Relaxed crystal structures

K3NaAu2P2 (Pm), relaxed in r2SCAN+rVV10:
{"group": "Pm", "cell": {"a": 5.89, "b": 5.997, "c": 6.067, "beta": 104.68}, "sites": [["Na", "1a", 0.81, 0, 0.445], ["K", "1a", 0.4468, 0, 0.7776], ["K", "1b", 0.1637, 0.5, 0.4708], ["K", "1b", 0.5171, 0.5, 0.1365], ["Au", "2c", -0.02, 0.2495, -0.0531], ["P", "1a", 0.2152, 0, 0.2229], ["P", "1b", 0.7269, 0.5, 0.6888]]}

K3LiAu2P2 (C2/m), relaxed in r2SCAN+rVV10:
{"group": "C2/m", "cell": {"a": 9.729, "b": 6.103, "c": 7.359, "beta": 112.05}, "sites": [["K", "2d", 0, 0.5, 0.5], ["K", "4i", 0.0924, 0, 0.2779], ["Li", "2b", 0, 0.5, 0], ["Au", "4e", 0.25, 0.25, 0], ["P", "4i", 0.7468, 0, 0.2509]]}

K3NaAu2P2 (P21/m), relaxed in r2SCAN+rVV10:
{"group": "P2_1/m", "cell": {"a": 9.457, "b": 5.966, "c": 7.295, "beta": 92.04}, "sites": [["Na", "2e", 0.9266, 0.25, 0.9006], ["K", "2e", 0.5773, 0.25, 0.8988], ["K", "2e", 0.4165, 0.25, 0.3935], ["K", "2e", 0.0703, 0.25, 0.3857], ["Au", "4f", 0.2429, -0.0016, 0.7433], ["P", "2e", 0.2321, 0.25, -0.0026], ["P", "2e", 0.7479, 0.25, 0.5185]]}

K3NaAu2As2 (P21/m), relaxed in r2SCAN+rVV10:
{"group": "P2_1/m", "cell": {"a": 9.623, "b": 6.003, "c": 7.477, "beta": 92.63}, "sites": [["Na", "2e", 0.9236, 0.25, 0.9069], ["K", "2e", 0.5748, 0.25, 0.905], ["K", "2e", 0.4167, 0.25, 0.3985], ["K", "2e", 0.0676, 0.25, 0.3884], ["Au", "4f", 0.2437, -0.0014, 0.7407], ["As", "2e", 0.2311, 0.25, 0.0051], ["As", "2e", 0.7475, 0.25, 0.5302]]}

K3NaAu2As2 (C2/m), relaxed in r2SCAN+rVV10:
{"group": "C2/m", "cell": {"a": 10.199, "b": 6.124, "c": 7.667, "beta": 109.49}, "sites": [["K", "2d", 0, 0.5, 0.5], ["K", "4i", 0.1039, 0, 0.2792], ["Na", "2b", 0, 0.5, 0], ["Au", "4e", 0.25, 0.25, 0], ["As", "4i", 0.7719, 0, 0.2677]]}

K3NaAu2As2 (P21/m), relaxed in r2SCAN+rVV10:
{"group": "P2_1/m", "cell": {"a": 12.515, "b": 5.967, "c": 5.975, "beta": 103.97}, "sites": [["Na", "2e", 0.9982, 0.25, 0.8407], ["K", "2e", 0.1587, 0.25, 0.4711], ["K", "2e", 0.4966, 0.25, 0.816], ["K", "2e", 0.6701, 0.25, 0.462], ["Au", "4f", 0.2421, -0.0001, 0.0017], ["As", "2e", 0.3807, 0.25, 0.2575], ["As", "2e", 0.8972, 0.25, 0.2512]]}
